Relaxed structures from a DFT study of Si(CH3)2 adsorbed on Co(0001)

They can include metastable forms and reference structures, such as a clean host or a free molecule. Learned potentials proposed many of the starting structures, and made any amorphous part.

A slab (C2Co64H6Si, net moment 102.9 μB), relaxed in rev-vdW-DF2 with the first 32 atoms held:
73
Lattice="9.913 0 0 -4.9565 8.5849 0 0 0 22.5" pbc="T T F"
Co 0 1.431 6
Co 2.478 1.431 6
Co 4.957 1.431 6
Co 7.435 1.431 6
Co -1.239 3.577 6
Co 1.239 3.577 6
Co 3.717 3.577 6
Co 6.196 3.577 6
Co -2.478 5.723 6
Co 0 5.723 6
Co 2.478 5.723 6
Co 4.957 5.723 6
Co -3.717 7.87 6
Co -1.239 7.87 6
Co 1.239 7.87 6
Co 3.717 7.87 6
Co 1.239 0.715 8.001
Co 3.717 0.715 8.001
Co 6.196 0.715 8.001
Co 8.674 0.715 8.001
Co 0 2.862 8.001
Co 2.478 2.862 8.001
Co 4.957 2.862 8.001
Co 7.435 2.862 8.001
Co -1.239 5.008 8.001
Co 1.239 5.008 8.001
Co 3.717 5.008 8.001
Co 6.196 5.008 8.001
Co -2.478 7.154 8.001
Co 0 7.154 8.001
Co 2.478 7.154 8.001
Co 4.957 7.154 8.001
Co 0.005 1.426 10.034
Co 2.488 1.428 10.024
Co 4.967 1.427 10.043
Co -1.232 3.576 10.04
Co 1.247 3.572 10.041
Co 3.724 3.573 10.042
Co 6.204 3.571 10.043
Co -2.472 5.719 10.043
Co 0.007 5.719 10.04
Co 2.487 5.719 10.041
Co 4.964 5.716 10.024
Co -3.717 7.87 10.046
Co -1.232 7.867 10.043
Co 1.244 7.864 10.04
Co 3.724 7.868 10.034
Co 7.444 1.426 10.051
Co 1.257 0.74 12.002
Co 3.72 0.717 11.98
Co 6.199 0.709 11.982
Co 8.691 0.706 11.992
Co 0.008 2.86 11.98
Co 2.479 2.852 11.984
Co 4.961 2.859 11.985
Co 7.442 2.862 11.982
Co -1.234 5.007 11.979
Co 1.244 5.005 11.979
Co 3.726 5.012 11.984
Co 6.196 5.005 11.98
Co 2.484 7.147 11.98
Co 4.944 7.126 12.002
Co -2.484 7.157 11.993
Co 0.003 7.151 11.979
Si -4.365 8.243 13.906
H 8.368 0.892 14.558
H -2.237 7.015 14.58
C 9.209 0.406 15.076
C -3.082 7.503 15.091
H -0.217 1.157 15.719
H -3.574 6.754 15.735
H 3.845 8.193 15.719
H -2.68 8.304 15.734

A slab (C2Co64H6Si, net moment 103.1 μB), relaxed in rev-vdW-DF2 with the first 32 atoms held:
73
Lattice="9.913 0 0 -4.9565 8.5849 0 0 0 22.5" pbc="T T F"
Co 0 1.431 6
Co 2.478 1.431 6
Co 4.957 1.431 6
Co 7.435 1.431 6
Co -1.239 3.577 6
Co 1.239 3.577 6
Co 3.717 3.577 6
Co 6.196 3.577 6
Co -2.478 5.723 6
Co 0 5.723 6
Co 2.478 5.723 6
Co 4.957 5.723 6
Co -3.717 7.87 6
Co -1.239 7.87 6
Co 1.239 7.87 6
Co 3.717 7.87 6
Co 1.239 0.715 8.001
Co 3.717 0.715 8.001
Co 6.196 0.715 8.001
Co 8.674 0.715 8.001
Co 0 2.862 8.001
Co 2.478 2.862 8.001
Co 4.957 2.862 8.001
Co 7.435 2.862 8.001
Co -1.239 5.008 8.001
Co 1.239 5.008 8.001
Co 3.717 5.008 8.001
Co 6.196 5.008 8.001
Co -2.478 7.154 8.001
Co 0 7.154 8.001
Co 2.478 7.154 8.001
Co 4.957 7.154 8.001
Co 0.005 1.426 10.04
Co 4.966 1.426 10.04
Co 7.442 1.428 10.041
Co -1.231 3.575 10.041
Co 1.248 3.572 10.035
Co 3.723 3.572 10.035
Co 6.204 3.575 10.041
Co -2.471 5.721 10.043
Co 0.004 5.722 10.025
Co 2.485 5.713 10.046
Co 4.967 5.721 10.025
Co -3.709 7.869 10.043
Co -1.234 7.869 10.044
Co 1.245 7.865 10.044
Co 3.725 7.865 10.044
Co 2.486 1.43 10.051
Co 1.24 0.714 11.983
Co 3.726 0.715 11.983
Co 6.201 0.713 11.98
Co 8.678 0.713 11.98
Co 0.002 2.863 11.981
Co 2.483 2.874 11.993
Co 4.964 2.863 11.981
Co 7.44 2.861 11.981
Co -1.226 5.007 11.984
Co 1.216 5.005 12.002
Co 3.749 5.005 12.003
Co 6.192 5.007 11.984
Co 0.002 7.148 11.981
Co 2.483 7.142 11.996
Co 4.964 7.147 11.981
Co -2.474 7.152 11.987
Si 2.482 4.975 13.911
H 2.487 2.51 14.567
H 2.482 7.434 14.583
C 2.484 3.483 15.084
C 2.484 6.459 15.095
H 1.589 3.528 15.726
H 3.378 3.532 15.729
H 1.592 6.407 15.741
H 3.381 6.408 15.736

A slab (C2Co64H6Si, net moment 102.9 μB), relaxed in rev-vdW-DF2 with the first 32 atoms held:
73
Lattice="9.913 0 0 -4.9565 8.5849 0 0 0 22.5" pbc="T T F"
Co 0 1.431 6
Co 2.478 1.431 6
Co 4.957 1.431 6
Co 7.435 1.431 6
Co -1.239 3.577 6
Co 1.239 3.577 6
Co 3.717 3.577 6
Co 6.196 3.577 6
Co -2.478 5.723 6
Co 0 5.723 6
Co 2.478 5.723 6
Co 4.957 5.723 6
Co -3.717 7.87 6
Co -1.239 7.87 6
Co 1.239 7.87 6
Co 3.717 7.87 6
Co 1.239 0.715 8.001
Co 3.717 0.715 8.001
Co 6.196 0.715 8.001
Co 8.674 0.715 8.001
Co 0 2.862 8.001
Co 2.478 2.862 8.001
Co 4.957 2.862 8.001
Co 7.435 2.862 8.001
Co -1.239 5.008 8.001
Co 1.239 5.008 8.001
Co 3.717 5.008 8.001
Co 6.196 5.008 8.001
Co -2.478 7.154 8.001
Co 0 7.154 8.001
Co 2.478 7.154 8.001
Co 4.957 7.154 8.001
Co 0.01 1.428 10.024
Co 2.488 1.427 10.043
Co 7.439 1.426 10.033
Co -1.231 3.572 10.041
Co 1.246 3.573 10.042
Co 3.726 3.571 10.043
Co 6.203 3.576 10.04
Co -2.471 5.719 10.039
Co 0.009 5.719 10.041
Co 2.485 5.716 10.024
Co 4.962 5.719 10.043
Co -3.711 7.867 10.043
Co -1.234 7.864 10.04
Co 1.246 7.868 10.033
Co 3.718 7.869 10.047
Co 4.966 1.426 10.052
Co 1.243 0.718 11.98
Co 3.722 0.709 11.983
Co 6.214 0.705 11.99
Co 8.694 0.741 12.001
Co 0.002 2.852 11.984
Co 2.483 2.859 11.985
Co 4.965 2.861 11.983
Co 7.443 2.86 11.98
Co -1.234 5.005 11.979
Co 1.248 5.012 11.984
Co 3.717 5.004 11.98
Co 6.201 5.006 11.979
Co 0.006 7.148 11.98
Co 2.466 7.124 12.002
Co -2.474 7.151 11.979
Co 4.952 7.157 11.995
Si 3.115 8.218 13.905
H 5.255 6.982 14.549
H 5.947 0.86 14.586
C 6.792 0.371 15.096
C 4.415 7.471 15.069
H 7.285 1.118 15.74
H 3.93 6.723 15.718
H 1.433 8.154 15.738
H 4.827 8.271 15.707

A slab (C2Co64H6Si, net moment 103.1 μB), relaxed in rev-vdW-DF2 with the first 32 atoms held:
73
Lattice="9.913 0 0 -4.9565 8.5849 0 0 0 22.5" pbc="T T F"
Co 0 1.431 6
Co 2.478 1.431 6
Co 4.957 1.431 6
Co 7.435 1.431 6
Co -1.239 3.577 6
Co 1.239 3.577 6
Co 3.717 3.577 6
Co 6.196 3.577 6
Co -2.478 5.723 6
Co 0 5.723 6
Co 2.478 5.723 6
Co 4.957 5.723 6
Co -3.717 7.87 6
Co -1.239 7.87 6
Co 1.239 7.87 6
Co 3.717 7.87 6
Co 1.239 0.715 8.001
Co 3.717 0.715 8.001
Co 6.196 0.715 8.001
Co 8.674 0.715 8.001
Co 0 2.862 8.001
Co 2.478 2.862 8.001
Co 4.957 2.862 8.001
Co 7.435 2.862 8.001
Co -1.239 5.008 8.001
Co 1.239 5.008 8.001
Co 3.717 5.008 8.001
Co 6.196 5.008 8.001
Co -2.478 7.154 8.001
Co 0 7.154 8.001
Co 2.478 7.154 8.001
Co 4.957 7.154 8.001
Co 0.007 1.428 10.035
Co 2.487 1.424 10.04
Co 4.964 1.428 10.044
Co 7.447 1.43 10.046
Co -1.231 3.572 10.034
Co 3.721 3.573 10.044
Co 6.199 3.574 10.025
Co -2.472 5.718 10.041
Co 0.006 5.722 10.04
Co 2.482 5.716 10.043
Co 4.962 5.718 10.043
Co -3.711 7.864 10.041
Co -1.233 7.865 10.041
Co 1.247 7.865 10.044
Co 3.724 7.862 10.025
Co 1.243 3.571 10.051
Co 1.241 0.708 11.981
Co 3.722 0.712 11.98
Co 6.208 0.717 11.996
Co 8.692 0.689 12.003
Co -0.009 2.851 11.992
Co 2.483 2.855 11.983
Co 4.963 2.864 11.981
Co 7.426 2.883 12.002
Co -1.239 5.005 11.981
Co 1.24 5.008 11.983
Co 3.721 5.005 11.987
Co 6.203 4.997 11.984
Co -2.475 7.15 11.981
Co 0.004 7.152 11.98
Co 2.487 7.151 11.981
Co 4.956 7.158 11.984
Si 8.077 1.798 13.911
H 5.945 0.567 14.576
H 0.298 3.026 14.575
C 6.789 1.053 15.09
C -0.547 2.541 15.089
H 7.279 0.302 15.732
H -0.144 1.741 15.734
H 6.386 1.852 15.735
H -1.036 3.292 15.731

A slab (C2Co64H6Si, net moment 102.9 μB), relaxed in rev-vdW-DF2 with the first 32 atoms held:
73
Lattice="9.913 0 0 -4.9565 8.5849 0 0 0 22.5" pbc="T T F"
Co 0 1.431 6
Co 2.478 1.431 6
Co 4.957 1.431 6
Co 7.435 1.431 6
Co -1.239 3.577 6
Co 1.239 3.577 6
Co 3.717 3.577 6
Co 6.196 3.577 6
Co -2.478 5.723 6
Co 0 5.723 6
Co 2.478 5.723 6
Co 4.957 5.723 6
Co -3.717 7.87 6
Co -1.239 7.87 6
Co 1.239 7.87 6
Co 3.717 7.87 6
Co 1.239 0.715 8.001
Co 3.717 0.715 8.001
Co 6.196 0.715 8.001
Co 8.674 0.715 8.001
Co 0 2.862 8.001
Co 2.478 2.862 8.001
Co 4.957 2.862 8.001
Co 7.435 2.862 8.001
Co -1.239 5.008 8.001
Co 1.239 5.008 8.001
Co 3.717 5.008 8.001
Co 6.196 5.008 8.001
Co -2.478 7.154 8.001
Co 0 7.154 8.001
Co 2.478 7.154 8.001
Co 4.957 7.154 8.001
Co 0.005 1.425 10.04
Co 2.485 1.429 10.033
Co 4.957 1.431 10.046
Co 7.442 1.428 10.043
Co -1.229 3.573 10.043
Co 3.722 3.572 10.033
Co 6.206 3.574 10.025
Co -2.471 5.719 10.042
Co 0.009 5.717 10.043
Co 2.486 5.722 10.04
Co 4.965 5.718 10.041
Co -3.709 7.865 10.041
Co -1.232 7.862 10.024
Co 1.245 7.865 10.043
Co 3.725 7.865 10.04
Co 1.248 3.572 10.052
Co 1.245 0.709 11.98
Co 3.705 0.687 12.001
Co 6.19 0.719 11.994
Co 8.678 0.712 11.979
Co 0.004 2.855 11.983
Co 2.496 2.851 11.991
Co 4.976 2.886 12.002
Co 7.438 2.864 11.98
Co -1.234 5.005 11.986
Co 1.247 5.008 11.983
Co 3.726 5.006 11.98
Co 6.197 4.998 11.984
Co -2.469 7.158 11.984
Co 0 7.151 11.98
Co 2.483 7.153 11.979
Co 4.962 7.151 11.979
Si 4.329 1.792 13.906
H 6.458 0.551 14.562
H 2.204 3.033 14.573
C 5.617 1.04 15.079
C 3.045 2.54 15.086
H 5.127 0.29 15.723
H 2.636 1.742 15.728
H 6.027 1.837 15.723
H 3.539 3.287 15.732
